Relaxed structures from a DFT study of the gas-phase ligand exchange TiCpCl3 + BH3 → TiHCpCl2 + BH2Cl

They can include metastable forms and fragments. Learned potentials proposed many of the starting structures.

The products' complex (1 B, 5 C, 3 Cl, 8 H and 1 Ti atoms, singlet), relaxed in ωB97X-D3(BJ):
18
pbc="F F F"
Ti 0.572 0.131 -0.715
C -1.395 -0.114 0.507
H -1.911 -1.073 0.533
C -1.584 0.922 -0.433
H -2.264 0.902 -1.283
C -0.657 1.957 -0.134
H -0.507 2.868 -0.713
C 0.073 1.575 1.023
H 0.881 2.142 1.482
C -0.368 0.291 1.41
H 0.018 -0.312 2.231
Cl 0.236 -3.113 1.161
Cl 2.573 1.093 -0.722
Cl 0.099 0.1 -2.884
B 0.962 -2.09 -0.141
H 0.023 -1.626 -0.867
H 1.467 -1.048 0.391
H 1.783 -2.607 -0.844

An intermediate (1 B, 5 C, 3 Cl, 8 H and 1 Ti atoms, singlet), relaxed in ωB97X-D3(BJ):
18
pbc="F F F"
Ti 0.147 -0.095 -0.921
C 0.055 0.763 1.254
H 0.893 0.63 1.936
C -1.036 -0.136 1.094
H -1.163 -1.08 1.622
C -1.884 0.38 0.09
H -2.774 -0.103 -0.309
C -1.311 1.589 -0.387
H -1.693 2.195 -1.208
C -0.123 1.832 0.347
H 0.563 2.663 0.195
Cl 0.127 -2.476 -0.664
Cl 1.808 1.036 -1.878
Cl -1.05 -0.408 -2.792
B 1.659 -1.861 0.303
H 1.665 -0.625 0.032
H 1.471 -1.99 1.482
H 2.648 -2.313 -0.197

The reactants' complex (1 B, 5 C, 3 Cl, 8 H and 1 Ti atoms, singlet), relaxed in ωB97X-D3(BJ):
18
pbc="F F F"
Ti 1.009 -0.225 -0.574
C 1.039 0.716 1.545
H 1.709 0.291 2.292
C 1.376 1.731 0.61
H 2.345 2.22 0.522
C 0.256 1.941 -0.229
H 0.209 2.623 -1.076
C -0.769 1.048 0.177
H -1.733 0.909 -0.31
C -0.288 0.302 1.283
H -0.832 -0.491 1.793
Cl 0.199 -2.326 -0.253
Cl 0.692 0.164 -2.708
Cl 3.166 -0.623 -0.411
B -1.959 -2.082 -0.641
H -1.921 -1.252 -1.51
H -2.316 -1.73 0.455
H -2.183 -3.216 -0.964
